Relaxed structures: R-3m Ti5Al2C3(0001) on I4/mmm Ba2HfS4(001)

15 cells of Ti5Al2C3(0001) on 5 of Ba2HfS4(001), with [5-720] along [2-10]; the film is strained by +1.7% and −2.1% in the plane and +0.2% along its normal. The learned potential PET-MAD placed the film on the substrate, for up to three pairs of terminations. DFT then relaxed up to 6 Å on each side of the interface, with the rest of the substrate held and the rest of the film rigid, and the same atoms of each slab alone.

The interface (30 Al, 30 Ba, 45 C, 15 Hf, 60 S and 75 Ti atoms), relaxed in r2SCAN+rVV10:
255
Lattice="4.9221 9.8442 0 -9.8442 4.9221 0 0 0 50.4" pbc="T T F"
S -4.925 4.919 6.584
S -0.003 4.919 6.584
S -4.925 9.841 6.584
S -0.003 9.841 6.584
S 4.919 9.841 6.584
Ba -2.458 2.459 7.003
Ba -7.38 7.381 7.003
Ba -2.458 7.381 7.003
Ba 2.464 7.381 7.003
Ba -2.458 12.303 7.003
S -4.918 2.459 9.143
S 0.004 2.459 9.143
S -7.382 4.919 9.143
Hf -4.921 4.92 9.103
S -2.46 4.919 9.143
Hf 0.001 4.92 9.103
S -4.918 7.381 9.143
S 0.004 7.381 9.143
S -7.382 9.841 9.143
Hf -4.921 9.842 9.103
S -2.46 9.841 9.143
Hf 0.001 9.842 9.103
S 2.462 9.841 9.143
S -4.918 12.303 9.143
Hf -4.921 14.764 9.103
Ba -2.461 2.461 11.377
Ba -7.383 7.383 11.377
Ba -2.461 7.383 11.377
Ba 2.461 7.383 11.377
Ba -2.461 12.305 11.377
S 0 0 11.696
S -4.922 4.922 11.696
S 0 4.922 11.696
S -4.922 9.844 11.696
S 0 9.844 11.696
S -2.461 2.461 14.451
S -7.383 7.383 14.451
S -2.461 7.383 14.451
S 2.461 7.383 14.451
S -2.461 12.305 14.451
Ba 0 0 14.77
Ba -4.922 4.922 14.77
Ba 0 4.922 14.77
Ba -4.922 9.844 14.77
Ba 0 9.844 14.77
S -4.922 2.461 17.008
Hf -2.461 2.461 17.008
S 0 2.461 17.008
S -7.383 4.922 17.008
S -2.461 4.922 17.008
S 2.461 4.922 17.008
Hf -7.383 7.383 17.008
S -4.922 7.383 17.008
Hf -2.461 7.383 17.008
S 0 7.383 17.008
Hf 2.461 7.383 17.008
S -2.461 9.844 17.008
S 2.461 9.844 17.008
S -4.922 12.305 17.008
Hf -2.461 12.305 17.008
Ba 0 0 19.246
Ba -4.922 4.922 19.246
Ba 0 4.922 19.246
Ba -4.922 9.844 19.246
Ba 0 9.844 19.246
S -2.461 2.461 19.565
S -7.383 7.383 19.565
S -2.461 7.383 19.565
S 2.461 7.383 19.565
S -2.461 12.305 19.565
S 0 0 22.32
S -4.922 4.922 22.32
S 0 4.922 22.32
S -4.922 9.844 22.32
S 0 9.844 22.32
Ba -2.461 2.461 22.639
Ba -7.383 7.383 22.639
Ba -2.461 7.383 22.639
Ba 2.461 7.383 22.639
Ba -2.461 12.305 22.639
Hf 0.012 9.862 24.658
Hf -0.016 0.035 24.76
Hf -4.935 4.911 24.832
S -2.472 4.952 24.806
Hf 0.004 4.954 24.847
S -4.924 7.37 24.85
S -7.361 9.832 24.839
Hf -4.891 9.831 24.84
S -0.007 2.484 24.868
S -7.418 4.954 24.856
S -2.403 9.867 24.944
S -4.945 12.333 24.875
S 0.012 12.272 24.919
S 0.028 7.446 24.971
S 2.441 9.851 25.209
Ba -2.391 2.654 26.908
Ba 2.549 7.182 26.931
Ba -2.539 7.336 26.87
Ba -7.356 7.421 26.905
Ba -2.564 12.444 26.876
S -4.984 4.762 27.493
S -0.039 5.03 27.453
S -4.814 9.787 27.496
S -9.613 5.157 27.82
S -0.855 10.426 28.642
Al -5.109 4.311 29.907
Al -0.223 5.708 29.865
Al -4.31 9.401 29.942
Al 3.794 10.302 29.948
Al -8.21 4.74 29.989
Al 1.029 11.079 30.034
Al 0.873 2.878 30.142
Al -3.156 6.502 30.132
Al -1.185 8.497 30.057
Al -2.353 11.809 30.112
Al -5.133 12.352 30.137
Al -2.135 3.409 30.152
Al -6.143 7.159 30.163
Al 1.847 8.033 30.161
Al -7.144 9.966 30.163
Ti -0.875 2.255 32.288
Ti -3.847 2.929 32.278
Ti -6.782 3.595 32.261
Ti 1.075 4.574 32.304
Ti -1.865 5.224 32.275
Ti -4.815 5.891 32.277
Ti -7.782 6.528 32.302
Ti 3.061 6.845 32.34
Ti 0.111 7.511 32.287
Ti -2.854 8.197 32.297
Ti -5.812 8.836 32.316
Ti 2.073 9.811 32.302
Ti -0.876 10.468 32.291
Ti -3.846 11.109 32.289
Ti -4.829 14.077 32.28
C 0.423 1.057 33.389
C -2.534 1.724 33.382
C -0.567 4.013 33.384
C -3.511 4.676 33.371
C -6.464 5.328 33.377
C 1.404 6.313 33.404
C -1.548 6.977 33.38
C -4.495 7.628 33.388
C -7.457 8.281 33.401
C 3.377 8.608 33.399
C 0.428 9.264 33.384
C -2.519 9.931 33.386
C -5.479 10.576 33.411
C -0.568 12.224 33.37
C -3.508 12.875 33.367
Ti 0.748 2.812 34.671
Ti -2.205 3.469 34.661
Ti -5.155 4.129 34.66
Ti -8.107 4.778 34.663
Ti -0.24 5.768 34.669
Ti -3.184 6.424 34.663
Ti -6.138 7.076 34.67
Ti 1.735 8.065 34.674
Ti -1.216 8.72 34.667
Ti -4.168 9.376 34.676
Ti -7.126 10.028 34.682
Ti 3.703 10.36 34.669
Ti 0.75 11.021 34.667
Ti -2.201 11.678 34.661
Ti -5.147 12.332 34.673
C -0.889 2.267 35.964
C -3.842 2.923 35.964
C -6.795 3.58 35.964
C 1.08 4.564 35.964
C -1.873 5.22 35.964
C -4.827 5.877 35.964
C -7.78 6.533 35.964
C 3.049 6.861 35.964
C 0.096 7.517 35.964
C -2.858 8.174 35.964
C -5.811 8.83 35.964
C 2.064 9.814 35.964
C -0.889 10.471 35.964
C -3.842 11.127 35.964
C -4.827 14.08 35.964
Ti 0.417 1.061 37.046
Ti -2.536 1.717 37.046
Ti -0.568 4.014 37.046
Ti -3.521 4.671 37.046
Ti -6.474 5.327 37.046
Ti 1.401 6.311 37.046
Ti -1.552 6.968 37.046
Ti -4.505 7.624 37.046
Ti -7.458 8.28 37.046
Ti 3.37 8.608 37.046
Ti 0.417 9.265 37.046
Ti -2.536 9.921 37.046
Ti -5.49 10.577 37.046
Ti -0.568 12.218 37.046
Ti -3.521 12.874 37.046
Al 0.74 2.81 39.334
Al -2.214 3.466 39.334
Al -5.167 4.122 39.334
Al -8.12 4.779 39.334
Al -0.245 5.763 39.334
Al -3.198 6.419 39.334
Al -6.151 7.076 39.334
Al 1.724 8.06 39.334
Al -1.229 8.716 39.334
Al -4.182 9.373 39.334
Al -7.136 10.029 39.334
Al 3.693 10.357 39.334
Al 0.74 11.013 39.334
Al -2.214 11.669 39.334
Al -5.167 12.326 39.334
Ti 0.423 1.062 41.595
Ti -2.53 1.719 41.595
Ti -0.561 4.016 41.595
Ti -3.515 4.672 41.595
Ti -6.468 5.328 41.595
Ti 1.407 6.313 41.595
Ti -1.546 6.969 41.595
Ti -4.499 7.625 41.595
Ti -7.452 8.282 41.595
Ti 3.376 8.61 41.595
Ti 0.423 9.266 41.595
Ti -2.53 9.922 41.595
Ti -5.484 10.579 41.595
Ti -0.561 12.219 41.595
Ti -3.515 12.876 41.595
C -0.884 2.267 42.741
C -3.837 2.923 42.741
C -6.79 3.58 42.741
C 1.085 4.564 42.741
C -1.868 5.22 42.741
C -4.822 5.877 42.741
C -7.775 6.533 42.741
C 3.054 6.861 42.741
C 0.1 7.517 42.741
C -2.853 8.174 42.741
C -5.806 8.83 42.741
C 2.069 9.814 42.741
C -0.884 10.471 42.741
C -3.837 11.127 42.741
C -4.822 14.08 42.741
Ti 0.76 2.814 43.893
Ti -2.193 3.47 43.893
Ti -5.147 4.127 43.893
Ti -8.1 4.783 43.893
Ti -0.224 5.767 43.893
Ti -3.178 6.424 43.893
Ti -6.131 7.08 43.893
Ti 1.744 8.064 43.893
Ti -1.209 8.721 43.893
Ti -4.162 9.377 43.893
Ti -7.115 10.033 43.893
Ti 3.713 10.361 43.893
Ti 0.76 11.018 43.893
Ti -2.193 11.674 43.893
Ti -5.147 12.33 43.893

The strained slab of R-3m Ti5Al2C3(0001) alone (30 Al, 45 C and 75 Ti atoms), relaxed in r2SCAN+rVV10:
150
Lattice="4.9221 9.8442 0 -9.8442 4.9221 0 0 0 26.88" pbc="T T F"
Al 0.794 2.879 6.52
Al -2.162 3.535 6.521
Al -5.111 4.191 6.519
Al -8.066 4.848 6.52
Al -0.19 5.832 6.52
Al -3.143 6.489 6.52
Al -6.097 7.144 6.519
Al 1.779 8.129 6.52
Al -1.175 8.786 6.521
Al -4.128 9.442 6.52
Al -7.081 10.097 6.521
Al 3.748 10.426 6.52
Al 0.794 11.083 6.52
Al -2.159 11.74 6.52
Al -5.112 12.395 6.52
Ti -0.877 2.323 8.761
Ti -3.83 2.979 8.761
Ti -6.783 3.635 8.762
Ti 1.092 4.62 8.762
Ti -1.861 5.276 8.762
Ti -4.814 5.933 8.762
Ti -7.768 6.589 8.762
Ti 3.061 6.916 8.761
Ti 0.108 7.573 8.762
Ti -2.846 8.229 8.762
Ti -5.799 8.885 8.762
Ti 2.076 9.87 8.761
Ti -0.877 10.526 8.762
Ti -3.83 11.182 8.762
Ti -4.814 14.135 8.762
C 0.429 1.116 9.853
C -2.523 1.772 9.853
C -0.555 4.069 9.853
C -3.508 4.726 9.853
C -6.461 5.382 9.853
C 1.414 6.366 9.853
C -1.539 7.023 9.853
C -4.492 7.679 9.854
C -7.446 8.335 9.854
C 3.383 8.664 9.853
C 0.43 9.32 9.853
C -2.523 9.976 9.853
C -5.477 10.632 9.853
C -0.554 12.273 9.853
C -3.508 12.929 9.853
Ti 0.756 2.866 11.136
Ti -2.197 3.523 11.137
Ti -5.15 4.179 11.137
Ti -8.103 4.835 11.137
Ti -0.228 5.82 11.136
Ti -3.181 6.476 11.137
Ti -6.135 7.132 11.137
Ti 1.741 8.117 11.137
Ti -1.212 8.773 11.137
Ti -4.165 9.429 11.137
Ti -7.119 10.085 11.137
Ti 3.71 10.413 11.137
Ti 0.757 11.07 11.136
Ti -2.197 11.726 11.137
Ti -5.15 12.383 11.137
C -0.887 2.318 12.432
C -3.84 2.974 12.432
C -6.794 3.631 12.432
C 1.082 4.615 12.432
C -1.872 5.271 12.432
C -4.825 5.928 12.432
C -7.778 6.584 12.432
C 3.051 6.912 12.432
C 0.097 7.569 12.432
C -2.856 8.225 12.432
C -5.809 8.881 12.432
C 2.066 9.866 12.432
C -0.887 10.522 12.432
C -3.84 11.178 12.432
C -4.825 14.131 12.432
Ti 0.419 1.112 13.514
Ti -2.535 1.768 13.514
Ti -0.566 4.066 13.514
Ti -3.519 4.722 13.514
Ti -6.472 5.378 13.514
Ti 1.403 6.362 13.514
Ti -1.55 7.019 13.514
Ti -4.504 7.675 13.514
Ti -7.457 8.331 13.514
Ti 3.372 8.659 13.514
Ti 0.418 9.316 13.514
Ti -2.535 9.972 13.514
Ti -5.488 10.628 13.514
Ti -0.566 12.269 13.514
Ti -3.519 12.925 13.514
Al 0.741 2.861 15.803
Al -2.212 3.517 15.803
Al -5.165 4.173 15.803
Al -8.118 4.83 15.803
Al -0.243 5.814 15.803
Al -3.196 6.47 15.803
Al -6.149 7.127 15.803
Al 1.726 8.111 15.803
Al -1.227 8.767 15.803
Al -4.181 9.424 15.803
Al -7.134 10.08 15.803
Al 3.695 10.408 15.803
Al 0.741 11.064 15.803
Al -2.212 11.721 15.803
Al -5.165 12.377 15.803
Ti 0.425 1.114 18.063
Ti -2.529 1.77 18.063
Ti -0.56 4.067 18.063
Ti -3.513 4.723 18.063
Ti -6.466 5.38 18.063
Ti 1.409 6.364 18.063
Ti -1.544 7.02 18.063
Ti -4.497 7.677 18.063
Ti -7.451 8.333 18.063
Ti 3.378 8.661 18.063
Ti 0.425 9.317 18.063
Ti -2.529 9.974 18.063
Ti -5.482 10.63 18.063
Ti -0.56 12.271 18.063
Ti -3.513 12.927 18.063
C -0.882 2.318 19.209
C -3.836 2.975 19.209
C -6.789 3.631 19.209
C 1.087 4.615 19.209
C -1.867 5.272 19.209
C -4.82 5.928 19.209
C -7.773 6.584 19.209
C 3.055 6.912 19.209
C 0.102 7.569 19.209
C -2.851 8.225 19.209
C -5.804 8.881 19.209
C 2.071 9.866 19.209
C -0.882 10.522 19.209
C -3.836 11.178 19.209
C -4.82 14.131 19.209
Ti 0.762 2.865 20.361
Ti -2.192 3.522 20.361
Ti -5.145 4.178 20.361
Ti -8.098 4.834 20.361
Ti -0.223 5.819 20.361
Ti -3.176 6.475 20.361
Ti -6.129 7.131 20.361
Ti 1.746 8.116 20.361
Ti -1.207 8.772 20.361
Ti -4.16 9.428 20.361
Ti -7.114 10.084 20.361
Ti 3.715 10.413 20.361
Ti 0.762 11.069 20.361
Ti -2.192 11.725 20.361
Ti -5.145 12.381 20.361
